Relaxed structures: amorphous SiO2/HfO2 with an oxide layer of 75% W and 25% Ti

Each slab has the added oxide between SiO2 below and HfO2 above. Learned potentials melted, quenched and relaxed it. DFT then relaxed only its middle, for up to 12 steps.

A slab (Hf24O118Si24Ti2W6), relaxed in r2SCAN:
174
Lattice="10.5 0 0 0 10.5 0 0 0 30" pbc="T T F"
O 3.003 5.303 5.077
O 2.218 7.992 5.111
O 0.328 6.162 5.31
O 0.389 10.054 5.348
O 3.007 0.001 5.64
O 3.948 2.685 5.631
Si 1.937 6.441 5.615
O 8.006 0.011 5.769
O 9.13 8.247 5.837
Si 4.059 4.326 5.923
O 5.602 4.932 5.857
Si 1.809 9.397 5.873
O 8.254 5.712 6.075
Si 9.46 9.825 6.131
Si 9.542 6.713 6.188
Si 3.913 1.186 6.35
O 5.473 0.71 6.506
Si 6.841 5.403 6.855
Si 6.946 0.243 7.012
O 2.064 6.485 7.241
O 3.537 4.511 7.404
O 1.465 8.93 7.436
O 9.767 10.467 7.621
O 6.519 6.773 7.678
O 10.076 6.903 7.715
O 3.166 1.264 7.795
O 7.048 4.171 7.91
O 6.835 9.361 7.882
O 7.665 1.368 7.963
Si 1.074 7.456 8.076
Si 9.141 1.09 8.637
Si 6.793 7.977 8.737
O 10.055 2.446 8.873
Si 3.499 4.347 9.002
O 3.697 9.572 9.083
Si 3.146 0.584 9.206
O 2.212 3.373 9.225
O 4.985 3.912 9.492
Si 6.592 4.071 9.476
O 0.977 7.318 9.687
O 5.498 7.875 9.716
Si 0.676 3.262 9.778
O 7.988 7.753 9.793
O 1.704 0.572 9.927
O 0.148 4.778 9.927
O 3.288 5.677 9.899
O 8.988 0.323 10.061
O 4.233 1.404 10.091
O 7.128 2.779 10.328
O 7.223 5.322 10.289
Si 4.363 8.804 10.334
Si 0.399 6.17 10.724
Si 7.904 6.629 10.986
O 3.232 7.985 11.111
O 0.852 2.592 11.252
Si 3.137 6.4 11.344
O 9.462 6.469 11.425
O 4.969 9.832 11.434
Si 1.446 1.087 11.474
Si 4.412 0.845 11.6
Si 9.155 0.176 11.667
O 1.617 6.032 11.825
Si 7.029 2.296 11.856
O 0.231 0.231 12.086
O 2.904 0.909 12.187
O 8.322 1.466 12.28
O 5.601 1.668 12.301
O 6.928 6.918 12.272
O 4.39 6.096 12.364
O 8.502 9.407 12.382
O 7.038 3.6 12.877
Si 5.604 6.849 13.195
O 1.691 2.139 13.945
O 5.198 8.217 13.923
Ti 8.123 9.488 14.249
O 4.558 3.879 14.386
O 5.829 5.851 14.546
W 6.47 3.949 14.563
O 3.589 10.339 14.621
O 6.496 10.333 14.845
O 3.111 6.722 14.855
O 8.142 7.981 14.853
O 10.139 3.598 14.962
O 9.544 0.102 15.063
O 8.034 4.541 15.184
W 4.906 9.531 15.322
W 1.237 2.918 15.373
W 3.901 5.339 15.458
O 6.307 2.661 15.785
O 2.451 4.248 15.796
O 0.841 1.736 16.653
O 4.397 8.465 16.734
W 9.711 0.362 16.828
O 8.734 2.191 16.792
W 9.187 3.943 16.784
O 4.882 0.341 16.948
O 4.563 5.518 17.083
O 0.327 4.629 17.176
O 0.508 9.735 17.261
O 8.2 10.045 17.305
Ti 5.538 1.981 17.518
O 7.953 4.999 17.471
O 4.104 2.911 17.805
Hf 4.211 9.402 18.574
O 2.45 8.337 18.801
O 9.788 0.799 18.932
O 6.291 3.399 18.935
O 9.473 3.464 18.886
O 6.249 0.9 19.003
O 6.152 8.757 18.987
O 2.764 0.387 19.115
Hf 4.535 4.669 19.125
O 2.611 5.486 19.079
O 6.15 5.922 19.238
Hf 0.732 4.747 19.296
O 9.599 5.97 19.271
O 9.593 8.799 19.272
Hf 0.956 9.714 19.363
Hf 7.813 9.841 19.387
Hf 7.858 4.729 19.546
O 1.097 3.037 20.289
Hf 9.683 2.013 20.519
O 4.25 3.153 20.489
Hf 2.637 7.118 20.528
O 4.257 8.395 20.508
Hf 2.781 1.72 20.639
Hf 6.133 2.062 20.646
Hf 6.04 7.379 20.618
Hf 9.592 7.373 20.693
O 7.943 3.175 20.894
O 0.975 8.345 20.872
O 7.785 8.442 20.903
O 0.889 0.605 21.034
O 7.957 0.659 20.991
O 4.364 5.873 21.016
O 4.505 0.721 21.148
O 0.904 5.817 21.052
O 7.889 5.955 21.145
O 2.661 1.79 22.743
O 6.158 1.791 22.74
O 9.659 1.792 22.74
O 2.661 7.038 22.727
O 6.165 7.041 22.726
O 9.668 7.038 22.724
O 2.665 4.508 22.926
O 6.163 4.511 22.919
O 9.663 4.511 22.924
O 2.663 9.763 22.931
O 6.162 9.765 22.935
O 9.664 9.764 22.928
Hf 0.913 0.379 23.222
Hf 4.412 0.38 23.227
Hf 7.914 0.38 23.224
Hf 0.915 5.625 23.207
Hf 4.413 5.627 23.205
Hf 7.914 5.629 23.205
Hf 2.663 3.043 24.325
Hf 6.162 3.046 24.32
Hf 9.661 3.044 24.322
Hf 2.663 8.287 24.315
Hf 6.164 8.289 24.316
Hf 9.665 8.287 24.312
O 0.909 1.745 24.697
O 4.414 1.748 24.7
O 7.911 1.75 24.696
O 0.913 4.188 24.74
O 4.414 4.192 24.741
O 7.91 4.194 24.739
O 0.913 6.989 24.683
O 4.417 6.995 24.678
O 7.916 6.996 24.678
O 0.913 9.432 24.744
O 4.41 9.435 24.75
O 7.916 9.436 24.745

A slab (Hf24O118Si24Ti2W6), relaxed in r2SCAN:
174
Lattice="10.5 0 0 0 10.5 0 0 0 30" pbc="T T F"
O 2.867 2.865 5.228
O 5.545 3.432 5.194
O 0.218 3.483 5.189
O 0.972 0.906 5.326
O 7.656 1.917 5.263
O 0.403 8.743 5.383
O 8.999 10.304 5.382
O 10.279 6.094 5.5
O 8.203 4.44 5.599
Si 1.363 2.436 5.716
Si 7.058 3.302 5.811
Si 9.795 4.607 5.95
O 2.228 7.192 5.912
Si 0.024 10.211 5.904
Si 7.805 0.562 6.128
Si 4.264 2.882 6.074
Si 0.621 7.326 6.123
O 6.435 10.212 6.123
O 4.045 9.175 6.373
O 4.459 1.349 6.602
Si 3.308 7.849 6.921
Si 5.028 10.358 6.906
O 4.31 6.599 7.211
O 1.403 2.57 7.338
O 4.238 3.925 7.331
O 6.815 3.069 7.382
O 0.079 10.281 7.542
O 10.083 4.404 7.561
O 8.265 0.832 7.673
O 2.075 5.135 7.743
O 0.199 7.421 7.707
Si 3.682 5.298 7.965
Si 1.043 3.939 8.137
O 2.537 8.238 8.31
O 5.268 10.115 8.485
Si 9.358 0.05 8.594
Si 6.829 3.449 8.963
Si 1.122 7.72 8.989
O 6.622 5.07 9.092
O 8.11 9.498 9.18
O 6.061 7.805 9.373
Si 6.457 9.403 9.412
O 4.222 5.663 9.495
O 5.775 2.447 9.708
O 1.364 3.772 9.728
O 10.034 0.882 9.78
O 8.201 3.14 9.764
Si 5.743 6.249 9.822
O 1.399 6.427 9.907
O 0.166 8.64 9.956
O 9.884 4.875 10.67
Si 0.968 5.071 10.653
O 6.065 10.349 10.702
Si 5.368 1.344 10.826
O 3.744 1.53 10.951
Si 8.891 3.678 11.126
Si 10.26 0.913 11.389
O 6.163 6.3 11.395
Si 9.929 8.417 11.433
O 8.636 7.385 11.51
O 1.329 0.901 11.81
O 9.56 2.345 11.831
O 9.632 9.968 11.915
O 7.951 4.6 12.082
O 1.468 5.196 12.176
Si 7.603 6.218 12.16
Si 2.808 1.378 12.3
O 5.978 1.708 12.319
O 0.574 7.736 12.351
O 3.792 0.42 13.184
Si 1.091 6.435 13.174
O 2.548 2.628 13.339
O 7.513 6.551 13.742
W 5.48 1.036 13.999
O 2.421 6.763 14
O 10.335 6.052 14.17
O 5.494 9.883 14.746
O 9.966 0.969 14.791
O 7.096 1.559 14.755
O 4.594 2.34 14.808
O 1.377 9.13 14.807
Ti 8.888 6.897 14.911
O 9.223 8.719 15.003
W 2.679 2.793 15.283
O 1.275 3.932 15.381
W 10.481 9.944 15.53
Ti 2.558 7.447 15.692
O 2.1 1.257 15.897
O 6.246 4.705 16.027
O 3.966 6.302 16.276
O 6.198 7.648 16.268
Hf 8.307 1.6 16.363
O 3.456 8.907 16.527
O 9.052 6.286 16.561
O 1.225 6.793 16.598
O 3.51 3.413 16.73
W 5.515 9.364 16.748
Hf 0.276 4.998 16.817
O 6.88 10.444 16.797
O 9.298 3.361 16.86
W 5.616 5.94 17.004
O 9.309 10.485 17.017
O 4.38 0.464 17.073
O 1.085 9.911 17.154
W 2.73 10.454 17.695
O 1.61 4.468 18.239
O 7.781 1.762 18.353
O 7.009 6.095 18.354
O 5.313 8.833 18.45
O 4.784 5.138 18.549
O 2.437 1.545 18.675
O 5.093 2.106 18.73
O 9.854 5.249 18.784
O 7.818 8.798 18.828
O 10.238 1.696 18.901
Hf 3.689 3.422 18.875
O 10.289 8.577 18.902
Hf 9.026 3.328 18.965
Hf 8.812 7.068 19.091
Hf 9.164 10.364 19.12
O 2.692 9.499 19.201
O 2.247 6.796 19.984
O 7.467 3.691 20.106
Hf 1.112 5.215 20.147
Hf 6.319 1.787 20.184
Hf 6.15 5.421 20.249
Hf 1.12 1.886 20.305
Hf 1.219 8.428 20.287
Hf 6.323 8.837 20.287
O 7.712 0.186 20.452
O 2.358 3.516 20.46
O 7.634 6.934 20.633
O 5.181 0.023 20.733
O 10.293 3.458 20.684
O 5.002 3.635 20.723
O 10.304 6.903 20.737
O 5.115 7.111 20.73
O 0.178 10.464 20.672
O 1.011 1.766 22.373
O 6.26 1.765 22.372
O 1.013 5.266 22.375
O 6.263 5.267 22.374
O 1.012 8.765 22.373
O 6.262 8.765 22.374
O 3.733 1.764 22.568
O 8.984 1.763 22.567
O 3.733 5.262 22.569
O 8.984 5.262 22.569
O 3.734 8.761 22.569
O 8.983 8.763 22.569
Hf 4.847 0.013 22.856
Hf 10.097 0.013 22.856
Hf 4.847 3.512 22.857
Hf 10.099 3.512 22.857
Hf 4.848 7.012 22.858
Hf 10.098 7.014 22.857
Hf 2.261 1.761 23.957
Hf 7.511 1.761 23.957
Hf 2.262 5.261 23.959
Hf 7.512 5.261 23.959
Hf 2.262 8.76 23.959
Hf 7.512 8.761 23.957
O 0.966 0.015 24.33
O 6.215 0.016 24.33
O 0.965 3.515 24.331
O 6.216 3.515 24.329
O 0.965 7.016 24.333
O 6.215 7.015 24.332
O 3.407 0.011 24.379
O 8.657 0.011 24.38
O 3.408 3.511 24.383
O 8.658 3.511 24.381
O 3.406 7.009 24.381
O 8.656 7.01 24.381

A slab (Hf24O118Si24Ti2W6), relaxed in r2SCAN:
174
Lattice="10.5 0 0 0 10.5 0 0 0 30" pbc="T T F"
O 1.528 5.65 5.06
O 10.086 7.745 5.159
O 7.409 8.107 5.248
O 4.692 8.739 5.201
O 2.846 0.21 5.309
O 0.362 1.265 5.335
O 2.357 2.89 5.261
O 3.949 4.829 5.685
Si 0.961 7.053 5.742
O 2.122 8.178 5.68
O 8.904 10.155 5.729
Si 1.901 1.433 5.823
Si 2.369 4.428 5.815
Si 8.849 8.543 5.881
Si 3.306 9.261 5.907
O 8.444 2.309 5.961
O 6.804 4.389 5.974
Si 5.981 8.136 6.011
Si 9.491 1.085 6.181
Si 5.364 5.053 6.455
O 5.612 6.641 6.495
Si 8.04 3.655 6.784
O 9.398 4.539 7.036
O 1.598 4.3 7.271
O 0.579 6.617 7.259
O 6.166 9.104 7.319
O 1.927 1.31 7.456
O 8.875 8.168 7.455
O 3.611 9.394 7.507
O 9.86 1.13 7.768
Si 0.256 5.11 7.774
O 5.057 4.369 7.886
O 7.438 3.297 8.261
Si 4.966 9.235 8.398
Si 0.757 1.27 8.572
Si 9.668 8.956 8.822
O 0.484 9.989 8.88
Si 6.079 3.766 8.989
O 5.278 0.121 9.161
O 0.267 5.21 9.379
O 4.777 8.049 9.442
O 2.235 7.087 9.723
O 10.114 7.698 9.747
O 8.435 9.654 9.655
O 5.285 2.636 9.79
O 0.815 1.992 9.994
O 6.635 4.846 10.055
Si 0.757 6.624 10.053
Si 5.5 1.148 10.357
Si 3.577 7.577 10.55
O 4.33 6.037 10.553
O 3.121 9.198 10.811
O 7.038 1.062 10.887
Si 5.833 5.863 10.97
Si 8.193 10.446 11.044
O 6.781 7.156 11.193
O 9.6 0.601 11.536
O 4.398 0.925 11.523
Si 0.501 1.411 11.522
O 0.808 6.328 11.677
Si 3.234 10.359 11.891
O 1.771 0.556 12.004
O 7.59 9.445 12.205
O 3.482 7.334 12.344
O 9.16 7.462 12.448
Si 7.592 7.851 12.396
O 5.725 5.189 12.522
O 0.376 2.626 12.591
O 9.38 4.924 13.309
W 10.405 6.336 13.258
O 3.625 9.745 13.367
O 6.965 7.151 13.734
Si 3.51 8.174 13.714
Ti 0.316 3.572 14.123
O 1.282 5.298 14.059
W 5.584 5.892 14.162
O 3.958 4.948 14.602
O 4.71 7.506 14.622
O 10.299 7.405 14.818
O 2.263 8.002 14.767
O 6.598 4.78 15.098
O 1.809 3.238 15.257
O 9.526 3.283 15.291
W 2.617 4.752 15.922
W 0.978 8.107 16.15
O 0.638 9.766 16.171
O 4.552 1.764 16.255
O 7.357 1.919 16.27
Hf 7.98 3.881 16.386
O 1.43 5.943 16.47
O 8.044 6.037 16.685
O 3.994 6.048 16.805
W 5.875 1.637 17.305
O 2.808 3.86 17.536
O 10.191 7.612 17.465
O 2.541 8.298 17.577
O 6.397 3.633 17.727
O 6.044 10.36 17.721
O 9.371 4.282 17.962
Ti 8.976 6.299 18.046
Si 3.545 7.027 17.961
O 4.749 7.634 18.915
O 5.204 2.032 19.126
O 2.74 6.266 19.185
O 8.061 7.824 19.204
O 0.853 0.059 19.489
O 0.658 2.91 19.469
Hf 2.42 4.189 19.455
Hf 6.171 9.257 19.491
O 8.098 2.738 19.582
O 0.467 5.324 19.556
O 7.947 5.28 19.575
O 7.97 10.382 19.557
O 0.835 8.104 19.657
Hf 2.477 9.275 19.738
O 4.308 10.14 19.657
Hf 6.227 3.826 19.761
O 4.432 4.65 19.77
W 9.606 3.877 19.919
Hf 9.631 9.146 19.878
O 2.794 2.459 20.663
Hf 4.47 1.25 20.931
Hf 4.354 6.44 20.861
Hf 7.887 1.264 21.043
Hf 0.985 1.396 20.97
Hf 1.029 6.671 21.018
O 6.069 7.757 21.009
Hf 7.757 6.665 21.054
O 2.822 7.848 21.187
O 6.173 2.477 21.33
O 9.69 2.476 21.307
O 9.573 7.655 21.3
O 6.184 5.249 21.445
O 6.184 10.424 21.355
O 2.564 0.032 21.453
O 9.505 4.988 21.455
O 2.529 5.214 21.452
O 9.655 10.43 21.477
O 0.877 1.081 23.11
O 4.378 1.079 23.112
O 7.88 1.082 23.111
O 0.88 6.329 23.109
O 4.379 6.329 23.107
O 7.878 6.331 23.109
O 0.883 3.803 23.305
O 4.381 3.803 23.306
O 7.881 3.804 23.305
O 0.885 9.054 23.307
O 4.381 9.053 23.307
O 7.881 9.055 23.306
Hf 2.632 4.917 23.593
Hf 6.131 4.918 23.593
Hf 9.632 4.918 23.592
Hf 2.634 10.168 23.597
Hf 6.131 10.168 23.596
Hf 9.633 10.168 23.594
Hf 0.881 2.331 24.694
Hf 4.381 2.332 24.696
Hf 7.882 2.332 24.694
Hf 0.882 7.581 24.693
Hf 4.381 7.58 24.694
Hf 7.88 7.582 24.693
O 2.629 1.04 25.066
O 6.131 1.039 25.066
O 9.631 1.036 25.066
O 2.632 3.481 25.123
O 6.132 3.48 25.12
O 9.631 3.477 25.117
O 2.633 6.289 25.063
O 6.129 6.288 25.064
O 9.63 6.286 25.064
O 2.632 8.73 25.125
O 6.131 8.729 25.122
O 9.632 8.726 25.117

A slab (Hf24O118Si24Ti2W6), relaxed in r2SCAN:
174
Lattice="10.5 0 0 0 10.5 0 0 0 30" pbc="T T F"
O 2.196 9.582 5.099
O 3.457 1.497 5.238
O 4.907 9.695 5.258
O 2.229 6.995 5.384
O 3.56 4.339 5.481
O 10.252 8.343 5.614
Si 3.481 10.419 5.669
Si 1.383 8.343 5.818
O 7.583 8.795 5.869
Si 2.72 5.62 6.148
Si 3.714 2.834 6.168
Si 6.082 9.27 6.334
O 10.402 2.577 6.379
O 9.355 0.16 6.454
O 1.267 4.969 6.468
Si 9.071 9.065 6.525
O 5.261 2.635 6.688
O 6.335 0.138 7.149
Si 0.986 3.529 7.143
Si 9.438 1.567 7.235
O 5.471 8.047 7.198
O 2.467 2.821 7.265
O 3.37 10.364 7.31
O 7.912 2.169 7.388
O 3.667 6.087 7.394
O 1.453 8.596 7.424
Si 6.341 1.71 7.504
O 9.073 8.654 8.114
Si 4.519 7.212 8.207
Si 2.511 9.425 8.328
O 0.241 3.894 8.516
O 10.253 1.353 8.629
O 9.43 6.233 8.854
O 3.45 8.221 8.918
O 6.103 1.877 9.057
O 5.092 6.248 9.338
Si 8.805 7.645 9.317
O 1.779 10.306 9.441
Si 10.462 5.135 9.522
O 7.237 7.461 9.623
Si 0.742 0.987 9.882
O 1.388 5.869 9.852
O 1.621 2.277 10.332
Si 6.252 6.457 10.401
Si 5.605 1.865 10.547
O 4.213 2.68 10.465
O 9.343 8.247 10.718
O 6.893 5.035 10.755
O 5.582 0.316 11.031
O 9.859 4.586 10.954
O 0.014 0.485 11.245
Si 2.821 2.832 11.258
Si 1.989 5.871 11.369
O 6.612 2.585 11.576
O 3.131 6.971 11.62
O 2.53 4.362 11.671
O 5.724 7.103 11.769
Si 6.726 4.106 12.076
Si 8.764 8.422 12.233
O 0.732 6.273 12.306
O 7.351 9.249 12.34
Si 5.944 10.035 12.412
Si 4.349 7.475 12.542
O 4.515 9.133 12.54
O 3.086 1.889 12.569
W 9.629 5.345 12.736
Si 0.336 10.447 12.761
O 8.073 4.261 12.935
O 5.42 4.562 12.926
O 8.616 6.928 12.894
O 9.917 9.151 13.04
O 1.907 10.034 12.951
Ti 3.481 0.339 13.396
O 5.598 0.477 13.67
O 10.38 0.989 13.894
O 4.26 6.982 14.04
O 10.299 4.706 14.143
Si 4.945 4.361 14.476
O 3.367 4.092 14.689
O 5.635 2.89 14.791
O 3.235 0.979 15.05
O 8.163 1.231 15.277
O 0.814 2.587 15.493
O 5.487 5.436 15.528
O 1.071 7.921 15.537
Ti 2.567 2.699 15.59
W 6.455 1.568 15.744
W 10.144 1.098 15.826
O 4.022 8.866 15.756
W 4.628 7.14 16.022
O 9.588 9.807 16.197
O 5.494 0.262 16.428
O 1.237 0.177 16.455
W 0.494 8.742 16.912
O 3.322 6.581 17.043
Hf 3.387 10.43 16.969
O 5.967 7.484 17.127
O 2.978 2.254 17.242
O 6.619 2.477 17.224
O 9.672 1.958 17.288
O 9.867 7.387 17.509
O 2.265 8.875 17.79
O 4.022 0.581 18.767
O 0.145 9.082 18.981
O 1.029 1.043 19.141
O 8.067 0.991 19.141
O 4.667 6.089 19.105
O 8.164 6.277 19.097
O 4.606 8.603 19.116
O 8.084 3.508 19.189
O 1.044 3.576 19.156
Hf 2.999 7.293 19.193
O 8.05 8.651 19.195
O 4.59 3.235 19.261
O 0.951 6.614 19.29
Hf 2.715 2.217 19.419
Hf 9.794 2.163 19.442
Hf 6.445 2.283 19.364
Hf 6.299 7.384 19.371
W 9.664 7.413 19.473
O 6.104 0.694 20.621
Hf 4.581 4.746 20.632
Hf 1.072 4.891 20.649
Hf 4.419 10.019 20.566
Hf 0.998 10.118 20.604
Hf 7.957 10.097 20.604
Hf 8.06 4.825 20.677
O 2.847 5.92 20.747
O 2.649 8.653 20.845
O 2.774 0.742 20.928
O 9.757 0.675 20.928
O 6.348 5.945 20.859
O 9.774 6.027 20.877
O 6.363 3.418 21.099
O 2.761 3.455 21.1
O 9.799 3.458 21.103
O 9.737 8.544 21.079
O 6.259 8.671 21.052
O 1.016 9.802 22.734
O 4.513 9.801 22.733
O 8.015 9.801 22.735
O 1.016 4.553 22.752
O 4.515 4.552 22.753
O 8.018 4.554 22.752
O 1.018 2.03 22.943
O 4.52 2.028 22.942
O 8.019 2.03 22.944
O 1.016 7.275 22.935
O 4.518 7.276 22.936
O 8.017 7.275 22.935
Hf 2.769 3.144 23.238
Hf 6.268 3.144 23.239
Hf 9.768 3.146 23.238
Hf 2.767 8.393 23.218
Hf 6.268 8.392 23.218
Hf 9.768 8.391 23.218
Hf 1.018 0.555 24.321
Hf 4.518 0.554 24.321
Hf 8.019 0.555 24.323
Hf 1.017 5.811 24.331
Hf 4.517 5.813 24.332
Hf 8.017 5.812 24.333
O 2.765 4.52 24.707
O 6.267 4.52 24.707
O 9.766 4.52 24.707
O 2.768 9.767 24.686
O 6.266 9.767 24.685
O 9.77 9.765 24.686
O 2.769 1.706 24.758
O 6.27 1.705 24.76
O 9.768 1.704 24.76
O 2.766 6.961 24.752
O 6.267 6.962 24.753
O 9.767 6.961 24.753

A slab (Hf24O118Si24Ti2W6), relaxed in r2SCAN:
174
Lattice="10.5 0 0 0 10.5 0 0 0 30" pbc="T T F"
O 2.8 1.732 5.022
O 3.78 4.45 5.115
O 2.109 9.531 5.255
O 5.702 6.305 5.37
O 2.849 6.98 5.447
Si 3.501 2.99 5.804
Si 4.111 5.93 5.766
O 8.087 7.658 5.84
Si 2.239 0.499 5.953
Si 1.842 8.138 6.096
O 8.111 5.045 6.243
Si 7.133 6.383 6.242
O 0.204 7.961 6.152
O 4.866 2.257 6.294
O 0.777 1.049 6.379
O 9.102 10.183 6.358
Si 9.228 8.556 6.61
O 8.94 2.442 6.667
Si 9.775 1.052 6.967
O 2.535 3.349 7.069
O 3.264 0.193 7.234
Si 8.142 3.76 7.268
O 4.159 5.885 7.39
O 6.579 3.515 7.546
O 2.259 8.384 7.665
Si 5.511 2.351 7.769
O 6.653 6.576 7.785
O 4.837 8.443 7.798
Si 3.508 9.333 8.128
Si 5.133 6.892 8.233
O 8.918 8.432 8.2
O 6.283 1.079 8.414
O 9.939 0.973 8.587
Si 2.794 3.078 8.638
O 4.367 2.756 8.837
O 8.663 4.085 8.779
O 1.889 1.813 9.065
O 2.426 4.288 9.626
Si 8.471 8.712 9.716
O 3.57 9.78 9.682
Si 0.519 1.349 9.752
O 4.851 6.529 9.757
Si 6.872 0.919 9.92
O 7.934 10.222 9.929
Si 7.887 3.841 10.207
O 6.399 4.475 10.35
O 7.261 7.791 10.262
O 7.637 2.251 10.399
O 0.82 0.053 10.662
O 9.762 8.469 10.665
O 0.023 2.511 10.752
O 5.603 0.63 10.867
Si 5.311 5.519 10.942
Si 4.385 10.068 11.072
Si 2.61 4.209 11.241
O 8.912 4.404 11.349
O 5.051 8.68 11.528
O 3.928 5.047 11.626
Si 0.047 9.514 11.607
Si 6.43 7.865 11.675
O 2.968 2.735 11.81
Si 10.314 3.72 11.797
O 1.151 4.672 11.822
O 6.082 6.348 12.08
O 3.485 0.17 12.273
O 1.093 8.708 12.586
O 9.505 10.288 12.608
O 7.327 8.463 12.831
Ti 3.423 1.721 13.252
O 10.157 3.213 13.332
Ti 8.382 9.525 13.831
O 6.611 0.179 14.043
O 4.981 2.419 14.036
Si 0.648 8.537 14.128
O 9.601 8.155 14.244
O 2.021 2.314 14.283
Si 0.582 2.923 14.617
O 4.874 6.883 14.657
O 1.419 7.302 14.938
O 4.033 0.324 15.034
O 0.981 9.92 14.952
W 5.616 1.038 15.18
O 0.807 4.407 15.392
O 8.714 10.418 15.427
O 10.32 1.972 15.643
O 7.161 8.36 15.7
W 6.086 6.906 15.851
O 6.786 2.601 16.032
O 6.986 5.326 15.966
W 0.867 6.054 16.168
W 0.089 0.219 16.395
O 6.075 0.333 16.925
O 9.859 6.421 16.935
O 10.014 9.156 17.093
Hf 7.878 9.655 17.205
W 7.033 3.807 17.317
O 1.496 0.658 17.414
O 5.291 7.092 17.438
O 2.014 6.094 17.478
O 9.05 0.859 17.604
O 8.665 4.371 17.821
O 5.449 4.435 17.897
O 7.935 8.002 18.575
O 7.021 2.569 18.845
O 3.73 2.163 19.101
Hf 9.036 6.261 19.123
O 0.263 2.233 19.245
Hf 5.131 6.093 19.237
O 0.469 7.441 19.198
O 3.782 10.188 19.179
O 7.261 10.374 19.22
O 3.367 4.974 19.346
O 0.418 5.056 19.254
O 3.391 7.389 19.254
Hf 5.423 0.987 19.397
Hf 1.986 0.987 19.457
O 7.14 5.532 19.483
O 0.222 10.248 19.481
Hf 9.126 1.031 19.577
W 1.896 6.283 19.728
O 5.585 7.722 20.465
Hf 7.326 8.792 20.568
Hf 3.748 3.46 20.701
Hf 0.177 3.608 20.698
Hf 7.197 3.801 20.686
Hf 3.785 8.884 20.678
O 8.97 7.597 20.82
Hf 0.178 8.782 20.769
O 5.545 2.4 20.871
O 8.823 2.521 20.894
O 1.993 2.459 20.977
O 5.333 4.93 21.101
O 9.021 4.974 21.051
O 1.929 7.544 21.144
O 2.068 10.15 21.135
O 5.464 10.204 21.106
O 1.864 5.041 21.204
O 8.926 10.152 21.189
O 0.208 3.8 22.819
O 3.709 3.799 22.815
O 7.209 3.798 22.817
O 0.207 9.05 22.815
O 3.709 9.048 22.816
O 7.208 9.049 22.817
O 0.208 1.077 23.013
O 3.709 1.075 23.012
O 7.209 1.076 23.014
O 0.21 6.328 23.01
O 3.709 6.326 23.014
O 7.21 6.325 23.013
Hf 1.958 5.214 23.301
Hf 5.459 5.214 23.301
Hf 8.959 5.213 23.301
Hf 1.958 10.464 23.298
Hf 5.459 10.463 23.3
Hf 8.957 10.464 23.3
Hf 0.209 2.549 24.401
Hf 3.709 2.549 24.399
Hf 7.209 2.551 24.401
Hf 0.209 7.798 24.399
Hf 3.709 7.8 24.401
Hf 7.21 7.798 24.4
O 1.958 1.403 24.824
O 5.459 1.403 24.825
O 8.959 1.405 24.826
O 1.962 3.844 24.773
O 5.455 3.844 24.774
O 8.956 3.845 24.775
O 1.958 6.653 24.826
O 5.46 6.653 24.825
O 8.961 6.653 24.826
O 1.957 9.094 24.771
O 5.458 9.094 24.774
O 8.957 9.094 24.773
